Relaxed structures: R-3m KHoS2(0001) on I222 Ag2BaSnSe4(010)

4 cells of KHoS2(0001) on 1 of Ag2BaSnSe4(010), with [1-100] along [100]; the film is strained by +4.4% and +3.0% in the plane and −2.6% along its normal. The learned potential PET-MAD placed the film on the substrate, for up to three pairs of terminations. DFT then relaxed up to 6 Å on each side of the interface, with the rest of the substrate held and the rest of the film rigid, and the same atoms of each slab alone.

The interface (12 Ag, 6 Ba, 12 Ho, 12 K, 24 S, 24 Se and 6 Sn atoms), relaxed in r2SCAN+rVV10:
96
Lattice="7.139 0 0 0 8.3494 0 0 0 57.6" pbc="T T F"
Se 5.75 1.61 6.584
Se 1.395 6.733 6.59
Sn 0.005 0.002 7.95
Ag 3.738 1.453 8.125
Ag 3.413 6.893 8.123
Ba 0.001 4.172 8.236
Se 1.546 1.433 9.447
Se 5.599 6.924 9.452
Se 5.044 2.707 10.407
Se 2.097 5.639 10.406
Ba 3.57 0 11.862
Ag 0 2.683 11.862
Sn 3.57 4.175 11.862
Ag 0 5.667 11.862
Se 2.105 2.722 13.341
Se 5.034 5.627 13.341
Se 5.674 1.453 14.123
Se 1.465 6.897 14.123
Sn 0 0 15.601
Ag 3.57 1.492 15.601
Ba 0 4.175 15.601
Ag 3.57 6.858 15.601
Se 1.465 1.453 17.08
Se 5.674 6.897 17.08
Se 5.034 2.722 17.862
Se 2.105 5.627 17.862
Ba 3.57 0 19.341
Ag 0 2.683 19.341
Sn 3.57 4.175 19.341
Ag 0 5.667 19.341
Se 2.105 2.722 20.819
Se 5.034 5.627 20.819
Se 5.674 1.453 21.601
Se 1.465 6.897 21.601
Sn 7.138 0 23.083
Ag 3.589 1.497 23.073
Ba 7.137 4.177 23.11
Ag 3.55 6.852 23.076
Se 1.496 1.47 24.535
Se 5.643 6.89 24.54
Se 5.175 2.756 25.602
Se 1.998 5.592 25.581
Ba 3.558 0.015 26.727
Ag 6.92 5.631 26.841
Ag 0.265 2.711 26.853
Sn 3.571 4.172 27.085
Se 4.944 5.86 28.423
Se 2.21 2.534 28.488
K 6.95 3.965 30.321
K 6.994 8.115 30.302
S 1.017 1.851 32.15
S 1.026 6.042 32.146
S 4.615 3.94 32.206
S 4.622 8.125 32.163
Ho 2.253 3.95 33.535
Ho 2.248 8.119 33.539
Ho 5.761 1.861 33.587
Ho 5.767 6.032 33.581
S 3.387 1.854 34.988
S 6.998 3.947 34.988
S 3.392 6.038 34.987
S 6.991 8.121 34.989
K 1.019 1.86 37.099
K 4.589 3.947 37.099
K 1.019 6.035 37.099
K 4.589 8.122 37.099
S 5.781 1.86 39.225
S 2.211 3.948 39.225
S 5.781 6.035 39.225
S 2.211 8.122 39.225
Ho 3.4 1.86 40.641
Ho 6.969 3.948 40.641
Ho 3.4 6.035 40.641
Ho 6.969 8.122 40.641
S 1.017 1.859 42.057
S 4.586 3.946 42.057
S 1.017 6.034 42.057
S 4.586 8.121 42.057
K 5.778 1.86 44.183
K 2.209 3.947 44.183
K 5.778 6.035 44.183
K 2.209 8.122 44.183
S 3.413 1.86 46.287
S 6.939 3.948 46.289
S 3.413 6.035 46.287
S 6.939 8.123 46.289
Ho 1.033 1.857 47.697
Ho 1.033 6.032 47.697
Ho 4.552 3.942 47.76
Ho 4.552 8.117 47.76
S 2.18 3.947 49.138
S 2.18 8.122 49.138
S 5.785 1.859 49.188
S 5.785 6.033 49.188
K 6.974 3.944 50.984
K 6.974 8.118 50.984

The strained slab of R-3m KHoS2(0001) alone (12 Ho, 12 K and 24 S atoms), relaxed in r2SCAN+rVV10:
48
Lattice="7.139 0 0 0 8.3494 0 0 0 34.56" pbc="T T F"
K 6.972 3.961 6.979
K 6.971 8.133 6.979
S 1.026 1.873 8.749
S 4.625 3.962 8.796
S 1.026 6.048 8.75
S 4.624 8.135 8.797
Ho 5.77 1.872 10.216
Ho 2.259 3.96 10.163
Ho 5.769 6.047 10.216
Ho 2.258 8.134 10.163
S 3.393 1.874 11.607
S 7.004 3.961 11.609
S 3.393 6.048 11.607
S 7.004 8.136 11.61
K 1.028 1.876 13.736
K 4.597 3.963 13.736
K 1.028 6.051 13.736
K 4.597 8.138 13.736
S 5.789 1.876 15.861
S 2.22 3.963 15.861
S 5.789 6.051 15.861
S 2.22 8.138 15.861
Ho 3.408 1.876 17.277
Ho 6.978 3.964 17.277
Ho 3.408 6.051 17.277
Ho 6.978 8.138 17.277
S 1.025 1.875 18.693
S 4.595 3.962 18.693
S 1.025 6.05 18.693
S 4.595 8.137 18.693
K 5.787 1.876 20.82
K 2.217 3.963 20.82
K 5.787 6.051 20.82
K 2.217 8.138 20.82
S 3.421 1.876 22.924
S 6.947 3.964 22.925
S 3.421 6.051 22.924
S 6.947 8.138 22.925
Ho 1.042 1.873 24.334
Ho 1.042 6.048 24.334
Ho 4.561 3.958 24.396
Ho 4.561 8.133 24.396
S 5.793 1.874 25.825
S 2.188 3.963 25.774
S 5.793 6.049 25.825
S 2.188 8.138 25.774
K 6.982 3.96 27.621
K 6.982 8.134 27.621
